Relaxed point defects in Zn2TaN3 (Cmc21)

Each is one defect in a periodic cell, named by the atoms that it adds and removes. Nearby atoms may have rearranged, and its site needn't be the most stable one. Unless it was free, the lattice is the bulk crystal's, which may come from another functional.

One interstitial Cl atom (ClN36Ta12Zn24, charge -1), loosely relaxed in r2SCAN:
73
Lattice="-9.7975 0 0 -4.8988 8.5997 0 0 0 -10.7527" pbc="T T T"
Zn -1.624 0.836 -10.729
Zn -8.062 0.879 -10.743
Zn -11.507 6.574 -10.737
Zn -8.079 6.622 -10.748
Ta -4.833 6.588 -10.748
N -4.053 4.854 -9.98
N -4.871 0.896 -8.799
N -9.711 3.747 -8.801
N -6.492 3.881 -8.764
N -1.488 0.927 -8.712
N -8.17 0.999 -8.716
N -11.388 6.722 -8.706
N -8.297 6.693 -8.711
N -5.021 6.813 -8.672
Ta -4.904 4.884 -8.312
Cl -2.877 3.505 -8.199
Ta -9.744 1.878 -8.094
Zn -6.542 1.996 -8.069
Ta -9.821 7.638 -8.091
Zn -13.041 7.701 -8.057
Zn -8.063 4.811 -8.043
Zn -6.657 7.648 -8.03
Zn -10.992 5.007 -7.85
Zn -3.161 1.337 -7.771
N -6.414 1.868 -6.055
N -9.754 1.964 -6.114
N -4.792 4.842 -6.146
N -9.783 7.674 -6.107
N -8.193 4.76 -6.031
N -6.506 7.635 -6.03
N -13.069 7.664 -6.045
N -11.258 4.79 -5.886
N -3.296 1.781 -5.839
Zn -6.497 3.796 -5.503
Ta -4.878 6.723 -5.54
Zn -8.065 0.933 -5.35
Ta -9.713 3.812 -5.359
Zn -3.175 3.781 -5.358
Ta -4.916 0.911 -5.348
Zn -1.593 0.867 -5.264
Zn -8.088 6.645 -5.317
Zn -11.494 6.69 -5.301
N -4.889 6.685 -3.593
N -6.525 3.741 -3.503
N -4.919 0.826 -3.371
N -9.744 3.7 -3.394
N -8.199 0.926 -3.328
N -1.514 0.912 -3.275
N -3.284 3.775 -3.303
N -11.358 6.695 -3.3
N -8.215 6.679 -3.301
Ta -4.967 4.761 -3.009
Ta -9.747 1.841 -2.694
Zn -6.575 1.931 -2.675
Zn -3.183 1.879 -2.729
Zn -11.446 4.769 -2.739
Zn -8.038 4.77 -2.675
Zn -13.045 7.62 -2.668
Ta -9.781 7.574 -2.667
Zn -6.528 7.593 -2.601
N -5.343 5.033 -1.224
N -3.273 1.8 -0.68
N -9.738 1.922 -0.714
N -6.422 1.89 -0.652
N -11.256 4.733 -0.717
N -8.237 4.738 -0.674
N -9.794 7.691 -0.688
N -13.105 7.584 -0.646
N -6.45 7.56 -0.584
Zn -3.127 3.711 -0.406
Zn -6.529 3.829 -0.063
Ta -4.868 0.965 -0.044
Ta -9.75 3.796 -0.046

One interstitial Cl atom (ClN36Ta12Zn24, charge +1), loosely relaxed in r2SCAN:
73
Lattice="-9.7975 0 0 -4.8988 8.5997 0 0 0 -10.7527" pbc="T T T"
Zn -8.113 0.922 -10.74
Zn -6.568 3.796 -10.743
Zn -11.48 6.638 -10.746
Zn -8.125 6.639 -10.747
Cl -1.243 1.224 -9.759
N -4.853 0.91 -8.829
N -9.717 3.748 -8.753
N -4.914 6.652 -8.811
N -6.417 3.85 -8.725
N -3.281 3.818 -8.724
N -11.337 6.719 -8.732
N -8.205 6.704 -8.73
N -8.186 0.992 -8.649
N -1.621 0.931 -8.059
Zn -6.507 1.956 -8.063
Zn -11.432 4.807 -8.076
Zn -8.059 4.814 -8.058
Ta -4.85 4.77 -8.139
Ta -9.767 7.636 -8.13
Zn -12.98 7.665 -8.063
Ta -9.644 1.958 -7.926
Zn -3.351 2.011 -7.899
Zn -6.58 7.502 -7.91
N -4.866 4.84 -6.162
N -9.777 7.715 -6.152
N -11.333 4.799 -6.057
N -6.441 1.924 -6.039
N -9.716 2.026 -5.951
N -8.165 4.777 -6.042
N -13.105 7.63 -6.044
N -3.334 1.931 -5.894
N -6.446 7.618 -5.906
Zn -8.034 0.904 -5.36
Zn -1.681 0.931 -5.352
Ta -4.919 0.967 -5.418
Zn -6.54 3.813 -5.356
Ta -9.758 3.932 -5.405
Zn -3.174 3.869 -5.39
Zn -11.465 6.674 -5.367
Zn -8.134 6.66 -5.375
Ta -4.85 6.684 -5.427
N -4.825 6.596 -3.452
N -8.173 0.945 -3.365
N -4.955 0.86 -3.448
N -9.766 3.821 -3.442
N -3.291 3.915 -3.372
N -8.274 6.662 -3.366
N -1.583 0.948 -3.274
N -6.421 3.849 -3.324
N -11.367 6.701 -3.339
Ta -9.725 1.919 -2.86
Zn -3.355 2.022 -2.921
Zn -6.549 7.48 -2.906
Zn -6.581 1.949 -2.662
Zn -11.437 4.808 -2.657
Zn -8.082 4.793 -2.66
Ta -4.855 4.762 -2.697
Ta -9.804 7.605 -2.728
Zn -12.986 7.676 -2.66
Zn -1.951 0.748 -1.194
N -9.666 2.012 -0.932
N -3.452 1.942 -0.841
N -6.49 7.48 -0.816
N -4.843 4.841 -0.706
N -9.797 7.712 -0.742
N -6.495 1.895 -0.638
N -11.315 4.731 -0.63
N -8.231 4.739 -0.637
N -13.133 7.623 -0.642
Ta -4.919 0.986 -0.076
Ta -4.916 6.714 -0.06
Ta -9.764 3.794 -0.029
Zn -3.173 3.757 0

One interstitial Cl atom (ClN36Ta12Zn24, atomic moments summing to 0.8 μB), loosely relaxed in r2SCAN:
73
Lattice="-9.7975 0 0 -4.8988 8.5997 0 0 0 -10.7527" pbc="T T T"
Zn -8.082 6.632 -10.751
Zn -1.609 0.839 -10.729
Zn -8.057 0.892 -10.742
Zn -11.5 6.596 -10.739
Ta -4.85 6.648 -10.744
N -4.152 4.776 -10.103
N -4.874 0.901 -8.793
N -9.721 3.746 -8.798
N -1.489 0.932 -8.71
N -8.175 0.982 -8.715
N -6.53 3.878 -8.734
N -11.389 6.715 -8.707
N -8.284 6.709 -8.714
N -5.014 6.769 -8.688
Cl -2.898 3.545 -8.29
Ta -4.959 4.846 -8.302
Ta -9.739 1.876 -8.09
Zn -6.556 1.969 -8.052
Ta -9.82 7.639 -8.094
Zn -8.105 4.833 -8.028
Zn -13.031 7.691 -8.046
Zn -6.64 7.654 -8.023
Zn -3.158 1.361 -7.781
Zn -10.991 5.007 -7.84
N -4.797 4.826 -6.201
N -9.75 1.964 -6.112
N -9.783 7.683 -6.111
N -6.415 1.873 -6.046
N -8.193 4.76 -6.021
N -6.486 7.625 -6.026
N -13.082 7.652 -6.039
N -3.289 1.802 -5.857
N -11.272 4.782 -5.887
Zn -6.501 3.797 -5.483
Ta -4.875 6.699 -5.53
Ta -4.908 0.921 -5.353
Ta -9.717 3.811 -5.357
Zn -3.181 3.783 -5.366
Zn -8.066 0.927 -5.35
Zn -1.589 0.872 -5.278
Zn -11.489 6.689 -5.302
Zn -8.089 6.652 -5.322
N -4.885 6.65 -3.572
N -6.492 3.774 -3.474
N -4.912 0.837 -3.377
N -9.741 3.706 -3.391
N -8.193 0.933 -3.328
N -1.509 0.919 -3.287
N -3.29 3.781 -3.293
N -11.357 6.7 -3.301
N -8.219 6.684 -3.308
Ta -4.937 4.758 -2.938
Ta -9.743 1.844 -2.694
Zn -6.569 1.936 -2.679
Zn -3.181 1.866 -2.733
Zn -11.433 4.78 -2.74
Zn -8.048 4.78 -2.682
Zn -13.033 7.633 -2.671
Ta -9.781 7.583 -2.672
Zn -6.54 7.608 -2.636
N -5.311 5.007 -1.105
N -3.262 1.775 -0.683
N -9.735 1.933 -0.712
N -6.416 1.891 -0.652
N -8.227 4.746 -0.674
N -11.245 4.754 -0.713
N -9.796 7.692 -0.689
N -13.109 7.597 -0.645
N -6.454 7.569 -0.617
Zn -3.031 3.657 -0.391
Ta -4.866 0.961 -0.039
Ta -9.741 3.806 -0.043
Zn -6.577 3.792 -0.044
